Relaxed structures from a DFT study of the reaction Si-O + HF → Si-F + H-O of one molecule with one Si-O bond in organosilicate glass (SiCOH) with one methyl group to each Si (modelled as Si22C22O33H66)

They can include metastable forms, forms that only their symmetry keeps from distorting, and reference structures, such as a clean host or a free molecule. Many lattices were held, and may come from another functional. Learned potentials proposed many of the starting structures, and made any amorphous part.

A cell of the film after the reaction (22 C, 1 F, 67 H, 33 O and 22 Si atoms), relaxed in r2SCAN+rVV10:
145
Lattice="11.0894 -0.0019 -0.0105 -0.0254 12.0279 0.3979 -0.02 0.3939 12.4046" pbc="T T T"
H 0.918 1.925 0.398
O 1.28 6.978 0.441
O 5.612 5.032 0.527
C 0.881 3.006 0.569
C 5.197 10.209 0.554
O 6.261 7.566 0.861
H 6.416 2.014 0.972
H 10.987 3.237 0.975
O 3.675 3.308 1.093
H 4.291 9.85 1.053
O 3.776 6.838 1.191
H 8.303 9.616 1.335
H 5.814 10.706 1.312
Si 5.32 6.361 1.426
Si 2.201 3.52 1.743
Si 2.241 6.635 1.718
H 9.128 4.106 1.833
H 8.976 2.337 1.862
H 10.137 7.14 1.907
H 8.513 6.458 2.101
O 2.021 5.089 2.159
O 8.174 9.701 2.289
H 10.379 11.732 2.305
C 8.718 3.259 2.393
H 7.627 3.362 2.377
H 0.923 11.094 2.544
C 9.315 6.992 2.613
H 7.341 0.245 2.696
H 0.499 0.596 2.906
H 2.032 8.793 2.86
C 0.106 11.629 3.04
O 2.115 2.655 3.121
C 1.92 7.742 3.148
C 5.611 6.009 3.205
Si 8.761 8.59 3.328
H 6.625 5.663 3.424
H 9.683 6.353 3.421
H 4.913 5.229 3.535
H 0.918 7.624 3.568
C 6.879 0.175 3.687
H 6.06 0.899 3.741
H 5.434 6.904 3.808
H 2.648 7.543 3.944
Si 9.296 3.257 4.142
O 10.067 9.225 4.061
O 10.916 3.264 4.244
H 6.431 11.195 4.162
O 7.587 8.357 4.436
Si 10.581 10.703 4.5
Si 1.377 2.905 4.563
O 8.729 4.608 4.842
O 8.693 1.989 4.939
H 2.201 5.202 4.911
Si 8.14 0.469 4.997
O 9.371 11.493 5.229
O 1.44 1.532 5.434
C 2.257 4.256 5.457
H 3.863 11.831 5.543
H 3.317 3.992 5.558
H 10.463 7.27 5.6
O 0.668 10.446 5.594
H 4.559 1.333 5.72
H 0.222 5.74 5.86
C 3.987 0.45 6.024
Si 7.4 8.055 6.02
H 4.939 7.917 6.08
Si 8.911 5.441 6.223
C 10.505 6.372 6.225
O 7.65 6.474 6.338
H 5.515 9.585 6.287
O 7.48 0.222 6.462
H 1.865 4.398 6.468
C 5.708 8.539 6.549
H 1.923 8.13 6.579
Si 2.324 0.918 6.663
O 8.533 8.918 6.798
H 10.771 6.681 7.241
Si 0.908 10.255 7.188
H 4.562 11.947 7.166
O 8.837 4.364 7.445
C 2.049 8.822 7.419
H 3.1 9.128 7.442
H 5.6 8.439 7.635
O 1.548 11.657 7.723
O 2.463 2.048 7.83
H 4.37 4.853 7.843
H 3.084 6.064 7.787
O 10.611 9.993 7.987
Si 9.119 9.425 8.209
H 1.824 8.271 8.335
O 9.145 0.989 8.371
C 3.88 5.648 8.413
Si 7.803 12.125 8.439
H 4.611 6.441 8.591
H 6.066 1.638 8.815
O 8.15 10.574 8.803
C 6.37 0.61 9.046
H 6.782 5.987 8.999
Si 8.742 4.544 9.062
H 6.318 4.301 9.226
O 0.305 1.943 9.341
Si 1.871 2.323 9.325
O 9.093 8.198 9.256
H 5.484 11.988 9.255
C 7.044 5.063 9.524
O 9.847 5.67 9.464
Si 9.83 1.722 9.649
O 2.006 3.917 9.642
O 9.106 3.166 9.83
H 5.436 9.455 9.875
Si 3.146 5.031 9.981
H 2.827 9.366 10.029
H 6.597 0.556 10.115
H 6.588 8.133 10.098
Si 9.837 7.112 10.205
H 3.898 1.47 10.383
O 0.282 7.596 10.381
C 2.827 1.289 10.518
H 4.881 7.906 10.55
C 5.708 8.622 10.531
H 6.922 5.228 10.597
H 2.613 12.256 10.714
O 2.515 6.281 10.803
O 4.229 4.311 10.958
C 2.438 9.204 11.036
C 9.616 0.733 11.193
H 1.671 9.966 11.221
Si 1.633 7.563 11.262
H 8.56 0.615 11.462
H 10.015 11.757 11.473
H 2.58 1.492 11.564
H 3.245 9.365 11.75
H 6.909 2.905 11.753
H 7.975 6.69 11.782
C 9.032 6.959 11.835
H 10.12 1.222 12.033
H 5.555 1.776 11.961
H 0.948 3.903 12.005
F 7.663 9.789 12.072
Si 6.147 9.212 12.224
H 4.877 11.342 12.209
C 6.04 2.665 12.376
Si 4.843 4.058 12.441
H 9.548 6.18 12.405
H 9.11 7.891 12.395

A cell of the film after the gas was taken out (22 C, 66 H, 33 O and 22 Si atoms), relaxed in r2SCAN+rVV10:
143
Lattice="11.0894 -0.0019 -0.0105 -0.0254 12.0279 0.3979 -0.02 0.3939 12.4046" pbc="T T T"
C 5.779 2.012 0.211
Si 4.687 3.492 0.157
H 0.878 1.782 0.265
O 1.34 7.133 0.295
C 0.737 2.864 0.357
H 10.781 3.037 0.61
O 5.529 4.802 0.647
O 6.183 7.301 1.04
Si 6.382 8.933 1.044
H 6.147 1.84 1.226
O 3.426 3.305 1.169
O 3.68 6.582 1.278
H 4.003 9.522 1.271
Si 1.883 3.51 1.64
Si 5.212 6.114 1.563
Si 2.096 6.6 1.64
H 8.951 2.499 1.902
H 9.394 4.216 1.899
H 10.045 7.109 1.931
O 7.739 9.245 1.91
C 4.909 9.726 1.853
H 5.033 10.812 1.917
O 1.602 5.085 1.966
H 10.572 12.059 2.112
H 7.716 3.733 2.177
H 8.503 6.301 2.238
H 0.831 10.923 2.199
C 8.76 3.467 2.38
H 0.938 0.428 2.698
C 9.263 6.951 2.678
H 2.035 8.738 2.842
C 0.25 11.644 2.785
H 4.753 9.346 2.869
H 7.423 12.021 2.888
O 1.693 2.701 3.036
C 1.781 7.7 3.079
Si 8.518 8.558 3.163
C 5.43 5.734 3.352
H 0.742 7.682 3.417
H 6.061 0.527 3.462
H 9.705 6.429 3.529
H 4.79 4.888 3.63
H 6.459 5.478 3.622
O 9.688 9.552 3.655
H 2.413 7.399 3.923
C 6.946 11.948 3.872
H 5.14 6.592 3.969
H 6.652 10.903 4.01
Si 9.077 3.358 4.194
Si 10.538 10.815 4.209
O 7.424 8.355 4.361
O 10.665 3.267 4.509
Si 1.15 2.902 4.561
Si 8.119 0.469 4.806
O 8.294 2.077 4.793
H 2.046 5.175 4.874
O 8.491 4.669 4.952
O 9.558 11.824 5.018
H 3.851 11.944 5.007
H 4.449 1.495 5.172
O 1.343 1.482 5.326
O 0.56 10.255 5.261
H 3.184 3.945 5.444
C 2.124 4.223 5.409
C 4.018 0.541 5.498
H 10.337 7.323 5.582
H 0.044 5.756 5.789
Si 7.302 8.184 5.974
H 4.863 8.083 6.12
C 10.376 6.419 6.2
H 5.441 9.761 6.212
Si 8.748 5.55 6.293
Si 2.413 0.811 6.356
H 1.795 4.37 6.443
O 7.525 6.627 6.395
H 1.705 7.863 6.352
C 5.641 8.734 6.532
H 4.735 12.087 6.539
O 8.492 9.077 6.634
O 7.473 12.095 6.649
Si 0.917 10.135 6.844
C 1.914 8.611 7.122
H 2.983 8.839 7.096
H 10.711 6.713 7.199
O 1.767 11.442 7.306
O 2.645 1.802 7.628
O 8.69 4.563 7.582
H 5.564 8.696 7.625
O 10.643 10.113 7.72
H 3.24 6.049 7.908
H 4.582 4.905 8.046
Si 9.172 9.538 8.025
O 8.985 1.19 8.136
H 1.677 8.168 8.093
Si 7.763 12.161 8.245
H 5.835 1.532 8.306
C 3.967 5.619 8.605
C 6.242 0.606 8.73
O 8.26 10.679 8.724
O 0.347 1.768 8.894
H 4.622 6.425 8.949
O 9.241 8.279 9.025
H 5.448 11.858 9.039
Si 1.926 2.074 9.066
Si 8.838 4.633 9.203
Si 9.896 1.723 9.374
O 2.105 3.647 9.436
O 9.924 5.794 9.565
H 6.475 4.228 9.727
H 6.824 5.957 9.662
H 3.346 8.622 9.668
H 6.426 0.774 9.796
O 9.413 3.224 9.756
Si 3.091 4.804 10.005
C 7.217 4.988 9.991
Si 9.962 7.321 10.118
O 0.436 7.772 10.235
C 2.703 0.981 10.333
H 3.781 1.163 10.37
H 2.522 11.96 10.455
C 3.107 8.6 10.735
O 2.197 5.878 10.839
C 9.71 0.631 10.852
O 4.134 4.107 11.043
H 6.372 9.17 10.971
H 2.832 9.616 11.037
H 9.954 11.625 11.008
H 7.295 5.013 11.083
Si 1.748 7.418 11.124
H 8.679 0.633 11.224
H 2.297 1.137 11.337
H 4.01 8.318 11.286
H 7.63 10.267 11.53
H 5.942 10.792 11.508
H 10.357 0.969 11.667
H 8.041 7.29 11.657
C 9.122 7.432 11.739
C 6.602 9.941 11.713
H 0.894 3.716 11.784
H 6.627 2.54 11.96
H 9.302 8.395 12.227
H 5.22 1.509 12.295
H 9.509 6.649 12.398

A cell of the film with the gas or its products, at a minimum along the reaction's path (22 C, 1 F, 67 H, 33 O and 22 Si atoms), relaxed in r2SCAN+rVV10:
145
Lattice="11.7805 -0.0868 0.4694 -0.0951 12.0112 -0.5051 0.4679 -0.5009 11.1745" pbc="T T T"
O 0.966 5.643 -0.046
O 0.816 10.926 0.227
C 10.403 0.32 0.47
H 10.845 1.32 0.482
Si 2.484 5.56 0.571
Si 2.371 10.806 0.686
H 7.78 9.304 0.772
O 2.985 7.068 0.89
H 7.428 11.873 0.947
H 5.408 9.035 0.994
O 7.622 2.752 1.064
C 8.7 8.816 1.108
H 3.104 1.172 1.43
H 10.047 0.1 1.482
H 10.431 3.954 1.541
H 9.362 5.355 1.508
H 8.414 7.911 1.655
O 2.46 9.527 1.686
H 9.199 9.495 1.801
H 2.356 3.472 1.888
C 5.146 8.55 1.94
C 3.137 0.273 2.047
H 0.842 1.555 2.039
H 5.73 7.626 2.014
Si 3.332 8.19 2.028
C 2.571 4.524 2.09
C 9.652 4.481 2.102
H 6.184 0.701 2.224
H 6.467 11.039 2.188
H 4.19 0.059 2.253
C 6.995 -0.011 2.403
Si 8.199 3.392 2.448
H 3.594 4.573 2.484
H 6.455 5.111 2.679
C 0.184 2.031 2.769
H 0.362 3.108 2.76
H 5.456 9.205 2.763
H 10.93 1.785 2.929
H 1.893 4.863 2.878
H 2.653 0.483 2.999
H 10.104 4.849 3.031
H 11.216 9.089 3.055
O 8.692 2.107 3.344
C 6.823 4.29 3.307
O 9.276 11.617 3.399
H 5.982 3.614 3.501
Si 8.118 0.63 3.707
C 2.837 7.613 3.715
H 1.756 7.45 3.781
H 9.729 8.542 3.859
H 3.34 6.682 3.993
C 10.638 9.137 3.985
H 3.285 10.868 4.16
H 7.135 4.703 4.272
Si 0.374 1.368 4.466
H 3.104 8.367 4.463
Si 10.281 10.882 4.457
O 11.682 11.701 4.501
H 4.745 -0.015 4.559
C 3.904 11.57 4.73
H 11.233 8.671 4.777
H 0.369 5.326 4.931
H 7.419 8.948 4.868
O 1.892 1.522 5.016
O 7.299 0.758 5.11
H 4.029 4.845 5.316
H 1.309 9.86 5.335
H 6.632 10.481 5.271
H 4.437 11.012 5.506
C 7.091 9.586 5.698
H 1.456 4.263 5.846
O 11.131 2.098 5.887
C 0.905 5.207 5.881
O 9.579 10.963 5.933
Si 2.976 0.867 6.042
H 1.622 6.028 5.962
O 6.362 2.93 6.326
C 4.386 4.918 6.349
H 6.32 9.039 6.25
H 5.237 5.606 6.368
C 1.152 9.557 6.375
Si 7.262 1.6 6.487
O 3.904 2.077 6.546
H 7.421 6.747 6.475
H 1.552 8.546 6.492
Si 8.529 10.04 6.768
O 8.732 2.023 6.959
Si 4.896 3.269 6.979
H 3.583 5.335 6.961
H 11.852 9.425 7.018
H 8.178 5.277 7.102
Si 10.286 2.361 7.239
O 9.34 8.721 7.229
O 2.175 0.207 7.301
C 7.847 6.285 7.372
O 10.357 3.969 7.521
Si 1.937 10.768 7.525
O 6.567 0.643 7.6
Si 11.44 5.152 7.697
O 10.693 6.584 7.697
H 5.245 7.957 7.911
Si 9.26 7.298 7.996
O 3.426 10.249 7.956
H 7.051 6.188 8.114
O 8.066 10.838 8.113
F 2.144 3.424 8.187
H 10.811 0.345 8.509
H 1.453 4.018 8.512
H 1.383 7.906 8.532
O 5.096 3.27 8.588
C 10.92 1.422 8.674
O 0.343 5.047 8.733
H 7.825 3.845 8.849
O 1.03 10.992 8.848
H 11.98 1.627 8.852
H 2.767 6.845 8.881
C 5.359 8.354 8.924
Si 7.006 -0.088 8.98
H 6.431 8.44 9.138
Si 4.518 9.986 9.13
O 5.62 11.189 9.1
H 2.794 1.502 9.203
C 1.884 7.329 9.314
H 10.356 1.679 9.574
H 4.944 7.613 9.615
O 9.168 7.575 9.596
C 8.125 3.823 9.898
H 9.218 3.811 9.941
O 7.604 0.977 10.029
Si 0.734 6.066 9.989
Si 4.504 3.022 10.077
H 2.226 8.021 10.087
C 3.274 1.651 10.17
H 7.786 4.76 10.359
O 11.18 9.146 10.393
H 3.772 0.723 10.459
O 3.92 4.451 10.596
O 3.778 10.022 10.565
Si 11.987 10.538 10.661
Si 7.379 2.403 10.8
Si 10.198 7.924 10.814
H 2.479 1.859 10.896
H 10.01 -0.171 10.97
O 5.784 2.641 11.025
O 11.148 6.612 11.057

A cell of the film with the gas or its products, at a minimum along the reaction's path (22 C, 1 F, 67 H, 33 O and 22 Si atoms), relaxed in r2SCAN+rVV10:
145
Lattice="11.7805 -0.0868 0.4694 -0.0951 12.0112 -0.5051 0.4679 -0.5009 11.1745" pbc="T T T"
O 0.968 10.789 0.345
O 10.97 7.038 0.35
H 8.091 9.472 0.377
C 10.479 0.062 0.52
H 10.865 1.086 0.525
O 1.097 5.41 0.5
H 5.531 8.881 0.733
Si 2.565 10.809 0.677
H 10.012 3.482 0.932
C 8.82 8.848 0.905
H 2.891 1.233 0.975
Si 2.63 5.595 1.018
H 9.993 11.859 1.015
H 9.244 5.048 1.166
O 2.863 7.175 1.282
H 7.223 11.62 1.322
O 7.048 2.794 1.398
H 8.274 8.018 1.363
H 4.347 0.484 1.605
H 5.753 7.332 1.554
C 3.255 0.47 1.668
C 9.555 4.134 1.684
C 5.387 8.358 1.685
H 9.258 9.454 1.703
O 2.862 9.748 1.871
H 0.733 1.191 2.093
Si 3.6 8.321 2.183
H 2.856 3.524 2.341
H 10.344 4.417 2.384
H 6.022 8.843 2.433
Si 8.126 3.32 2.515
C 2.958 4.597 2.534
H 6.082 0.576 2.628
H 0.715 2.882 2.621
H 2.966 0.753 2.683
H 6.337 10.955 2.716
C 6.879 -0.151 2.801
C 0.253 1.902 2.77
H 3.997 4.763 2.846
H 10.98 1.887 2.956
H 11.251 9.056 3.132
H 6.952 5.383 3.196
O 8.666 2.001 3.331
H 2.307 4.858 3.375
O 9.295 11.579 3.581
C 7.203 4.43 3.68
Si 8.13 0.586 3.921
H 9.742 8.514 3.89
H 6.268 3.955 3.995
C 3.403 7.934 3.982
C 10.662 9.085 4.056
H 3.959 7.028 4.247
H 2.354 7.767 4.249
H 3.534 11.221 4.208
H 11.608 5.94 4.265
H 11.235 4.207 4.388
Si 0.356 1.319 4.508
H 4.761 0.564 4.594
H 7.768 4.647 4.592
H 9.967 5.41 4.649
H 3.783 8.747 4.613
Si 10.341 10.822 4.579
O 11.747 11.638 4.574
C 11.027 5.191 4.815
H 11.237 8.576 4.837
H 7.556 8.976 5.028
O 1.811 1.61 5.157
H 4.155 4.844 5.159
C 4.15 -0.017 5.29
O 7.46 0.857 5.383
H 1.492 9.689 5.452
H 6.719 10.453 5.52
H 4.727 11.504 5.497
O 10.978 1.984 5.845
C 7.215 9.552 5.897
O 9.714 10.885 6.091
Si 2.945 1.048 6.185
C 4.42 5.046 6.201
H 5.3 5.697 6.209
F 1.225 5.224 6.314
H 7.847 6.476 6.401
H 6.474 8.947 6.423
O 6.225 2.931 6.503
C 1.185 9.546 6.493
Si 11.421 5.233 6.602
Si 7.298 1.747 6.716
H 3.581 5.58 6.654
O 3.657 2.346 6.839
H 1.412 8.515 6.781
H 11.881 9.59 7.017
Si 8.651 10.013 6.965
O 8.717 2.404 7.125
Si 4.793 3.477 7.076
Si 10.337 2.434 7.262
O 10.956 6.618 7.292
O 2.215 0.206 7.37
H 8.36 5.103 7.395
C 8.134 6.174 7.416
O 10.768 4.015 7.473
O 9.428 8.715 7.527
Si 2.027 10.759 7.585
H 5.257 7.888 7.788
O 6.714 0.791 7.888
O 3.543 10.252 7.922
Si 9.578 7.172 7.986
H 7.262 6.31 8.062
O 8.204 10.895 8.261
H 10.674 0.39 8.533
H 1.323 6.938 8.459
C 10.905 1.447 8.692
O 4.914 3.734 8.676
H 11.985 1.538 8.844
C 5.386 8.238 8.816
H 2.661 5.853 8.875
H 6.458 8.271 9.039
O 1.224 10.98 8.977
H 7.622 3.738 9.077
Si 4.599 9.887 9.101
Si 7.101 -0.106 9.183
O 5.716 11.072 9.152
H 2.103 2.79 9.327
H 11.4 4.312 9.279
C 1.883 6.501 9.292
H 4.934 7.485 9.472
H 2.994 1.291 9.615
H 10.408 1.768 9.613
O 9.756 7.107 9.591
H 2.369 7.319 9.835
C 2.806 2.295 10.005
Si 4.362 3.266 10.137
C 7.934 3.713 10.123
H 9.027 3.682 10.158
O 11.785 4.237 10.166
Si 0.393 10.462 10.272
O 7.616 0.853 10.376
Si 0.75 5.576 10.426
O 11.521 8.926 10.376
O 3.841 9.826 10.525
H 7.615 4.66 10.578
O 5.524 2.38 10.857
Si 10.54 7.73 10.883
H 10.118 -0.485 10.98
H 2.295 2.206 10.97
Si 7.143 2.296 10.998
O 4.128 4.622 11.015

A cell of the film after the reaction (22 C, 1 F, 67 H, 33 O and 22 Si atoms), relaxed in r2SCAN+rVV10:
145
Lattice="11.7805 -0.0868 0.4694 -0.0951 12.0112 -0.5051 0.4679 -0.5009 11.1745" pbc="T T T"
O 10.961 7.042 0.332
O 0.972 10.771 0.334
H 8.083 9.473 0.379
C 10.486 0.061 0.525
H 10.874 1.085 0.531
O 1.097 5.427 0.502
Si 2.57 10.802 0.662
H 5.562 8.894 0.766
H 10.022 3.506 0.921
C 8.826 8.863 0.903
H 2.879 1.228 0.953
Si 2.631 5.602 1.021
H 10.005 11.856 1.022
H 9.235 5.061 1.159
O 2.876 7.18 1.287
H 7.223 11.616 1.306
O 7.053 2.798 1.38
H 8.295 8.037 1.386
C 3.254 0.467 1.642
H 4.345 0.488 1.57
H 5.755 7.327 1.558
C 9.554 4.15 1.674
C 5.401 8.355 1.705
H 9.274 9.484 1.683
O 2.876 9.753 1.865
H 0.726 1.18 2.088
Si 3.609 8.328 2.189
H 2.851 3.53 2.348
H 10.337 4.44 2.377
Si 8.132 3.317 2.498
C 2.95 4.603 2.538
H 6.033 8.817 2.47
H 6.083 0.577 2.606
H 0.727 2.871 2.613
H 2.971 0.747 2.661
H 6.333 10.958 2.7
C 6.878 -0.151 2.783
C 0.255 1.896 2.766
H 3.986 4.772 2.857
H 10.982 1.892 2.956
H 11.238 9.051 3.134
H 6.931 5.356 3.203
O 8.682 1.991 3.296
H 2.292 4.867 3.373
O 9.288 11.575 3.576
C 7.205 4.407 3.679
Si 8.131 0.589 3.901
H 9.727 8.515 3.891
H 6.283 3.913 4.003
C 3.399 7.953 3.989
C 10.648 9.083 4.058
H 2.348 7.786 4.247
H 3.553 11.22 4.198
H 11.578 5.959 4.278
H 3.953 7.049 4.266
H 11.29 4.21 4.387
Si 0.362 1.313 4.503
H 4.78 0.564 4.602
H 7.776 4.63 4.587
H 3.772 8.77 4.618
Si 10.334 10.822 4.577
O 11.741 11.635 4.57
H 9.964 5.347 4.652
C 11.032 5.179 4.821
H 11.221 8.573 4.84
H 7.559 8.973 5.018
O 1.826 1.594 5.138
H 4.172 4.84 5.142
C 4.164 -0.022 5.29
O 7.454 0.879 5.356
H 1.486 9.689 5.449
H 6.746 10.474 5.476
H 4.737 11.496 5.498
O 11 1.986 5.852
C 7.213 9.567 5.873
O 9.706 10.892 6.089
Si 2.954 1.043 6.177
C 4.419 5.044 6.188
H 5.293 5.703 6.21
F 1.224 5.227 6.324
H 7.839 6.478 6.39
H 6.445 8.986 6.39
O 6.231 2.94 6.514
C 1.172 9.555 6.489
Si 11.419 5.229 6.608
H 3.569 5.571 6.628
Si 7.302 1.75 6.703
O 3.663 2.343 6.83
H 1.381 8.522 6.784
H 11.87 9.616 7.008
Si 8.643 10.013 6.956
O 8.724 2.4 7.109
Si 4.791 3.481 7.072
Si 10.343 2.43 7.263
O 10.949 6.612 7.297
O 2.216 0.209 7.363
H 8.359 5.098 7.37
C 8.127 6.167 7.402
O 10.77 4.011 7.481
O 9.419 8.708 7.503
Si 2.024 10.763 7.578
H 5.263 7.905 7.755
O 6.724 0.778 7.864
O 3.54 10.251 7.91
H 7.254 6.292 8.049
Si 9.566 7.17 7.977
O 8.194 10.878 8.262
H 10.666 0.383 8.531
H 1.345 6.946 8.454
C 10.9 1.439 8.695
O 4.899 3.748 8.671
C 5.403 8.251 8.783
H 11.979 1.524 8.853
H 2.682 5.869 8.895
H 6.478 8.297 8.989
O 1.226 10.986 8.973
H 7.616 3.747 9.06
Si 4.601 9.889 9.086
O 5.705 11.085 9.145
Si 7.099 -0.107 9.171
H 2.102 2.79 9.315
H 11.411 4.312 9.277
C 1.894 6.514 9.297
H 4.971 7.488 9.442
H 2.99 1.294 9.62
H 10.397 1.758 9.613
O 9.734 7.122 9.584
H 2.368 7.336 9.846
C 2.801 2.301 10.001
Si 4.358 3.271 10.133
C 7.929 3.721 10.107
H 9.023 3.694 10.14
O 11.804 4.239 10.16
Si 0.395 10.46 10.264
O 7.617 0.859 10.357
Si 0.754 5.586 10.422
O 11.516 8.93 10.356
O 3.845 9.811 10.511
H 7.608 4.665 10.563
O 5.524 2.383 10.843
Si 10.533 7.738 10.871
H 10.12 -0.481 10.99
H 2.283 2.221 10.964
Si 7.144 2.301 10.982
O 4.127 4.624 11.018

A cell of the film after the gas was taken out (22 C, 66 H, 33 O and 22 Si atoms), relaxed in r2SCAN+rVV10:
143
Lattice="11.7805 -0.0868 0.4694 -0.0951 12.0112 -0.5051 0.4679 -0.5009 11.1745" pbc="T T T"
O 1.058 5.551 0.02
O 0.843 10.741 0.275
C 10.458 0.208 0.539
H 10.908 1.205 0.55
Si 2.526 5.662 0.727
H 7.893 9.327 0.705
Si 2.428 10.804 0.652
H 2.763 1.229 0.946
H 5.462 8.947 0.863
H 10.195 3.574 1.108
O 2.777 7.219 1.094
C 8.775 8.8 1.079
H 7.215 11.684 1.096
O 7.174 2.718 1.208
H 9.283 5.083 1.211
H 10.104 -0.011 1.552
H 4.19 0.471 1.629
H 5.64 7.36 1.617
H 8.424 7.917 1.625
C 3.096 0.467 1.656
C 9.581 4.191 1.774
C 5.253 8.374 1.773
H 9.282 9.462 1.784
O 2.709 9.745 1.853
H 2.506 3.55 2.027
H 0.767 1.543 2.095
Si 3.434 8.304 2.127
C 6.749 11.856 2.072
C 2.671 4.611 2.235
H 6.042 0.573 2.426
Si 8.105 3.289 2.425
H 6.306 10.921 2.423
H 10.227 4.528 2.593
H 3.693 4.706 2.622
H 5.82 8.822 2.596
H 2.779 0.756 2.661
C 0.128 2.059 2.813
H 0.387 3.121 2.809
H 10.873 1.883 2.949
H 1.983 4.915 3.029
H 6.749 5.278 2.965
H 11.253 9.06 3.079
O 8.598 1.978 3.282
O 9.22 11.525 3.437
C 7.056 4.371 3.501
Si 8.052 0.529 3.775
H 6.152 3.842 3.821
C 3.094 7.824 3.881
H 9.775 8.464 3.86
C 10.664 9.085 4.003
H 3.602 6.889 4.14
H 2.022 7.686 4.056
H 3.412 11.199 4.167
H 7.59 4.675 4.408
H 4.654 0.522 4.504
Si 0.247 1.365 4.503
Si 10.263 10.819 4.478
O 11.639 11.681 4.492
H 3.453 8.594 4.574
H 11.263 8.629 4.798
H 7.476 8.885 4.888
O 1.721 1.596 5.137
H 4.052 4.868 5.098
H 0.526 4.969 5.057
C 4.054 -0.039 5.226
O 7.328 0.716 5.224
H 1.381 9.859 5.362
H 6.602 10.347 5.365
H 4.644 11.481 5.419
C 7.121 9.464 5.75
O 10.898 2.005 5.882
C 1.019 5 6.036
H 5.438 5.568 5.955
H 1.674 5.876 6.049
O 9.583 10.885 5.967
Si 2.878 1.046 6.138
H 1.634 4.1 6.128
C 4.49 5.036 6.086
O 6.166 2.812 6.336
H 7.702 6.536 6.347
H 6.397 8.845 6.287
C 1.112 9.624 6.396
Si 7.162 1.567 6.58
H 1.358 8.574 6.58
O 3.585 2.377 6.741
H 3.811 5.68 6.651
Si 8.549 9.958 6.818
Si 4.792 3.44 6.949
H 11.807 9.643 6.962
O 8.575 2.108 7.107
Si 10.17 2.323 7.293
H 8.24 5.137 7.285
O 9.381 8.666 7.319
O 2.2 0.231 7.371
C 7.962 6.192 7.355
O 10.358 3.909 7.588
Si 1.961 10.773 7.556
O 6.485 0.614 7.709
O 10.802 6.501 7.657
Si 11.503 5.035 7.801
H 5.158 7.857 7.824
O 3.454 10.224 7.925
H 7.07 6.268 7.981
Si 9.368 7.195 8.007
O 8.058 10.8 8.128
H 10.683 0.253 8.501
O 4.965 3.695 8.543
H 1.465 7.704 8.486
C 10.826 1.322 8.679
H 11.896 1.497 8.83
C 5.348 8.25 8.827
H 2.832 6.63 8.856
O 1.119 10.979 8.927
Si 6.982 -0.165 9.049
H 7.7 3.786 8.952
H 6.431 8.345 8.96
Si 4.516 9.877 9.107
H 2.14 2.792 9.22
O 5.625 11.071 9.17
O 12.082 4.844 9.317
C 1.969 7.152 9.285
H 3.03 1.301 9.549
H 4.992 7.503 9.544
H 10.306 1.581 9.606
O 9.291 7.39 9.62
C 2.842 2.315 9.912
Si 4.397 3.297 10.017
C 7.986 3.735 10.004
Si 0.802 5.939 10.034
H 2.341 7.872 10.017
O 7.571 0.88 10.129
H 9.079 3.695 10.053
O 11.24 9.066 10.326
H 7.665 4.673 10.477
O 3.759 9.832 10.532
Si 12.041 10.435 10.696
Si 7.181 2.305 10.837
O 5.558 2.46 10.793
O 4.128 4.696 10.818
Si 10.3 7.833 10.826
H 2.335 2.25 10.881
H 10.062 -0.273 11.041
O 11.286 6.58 11.172
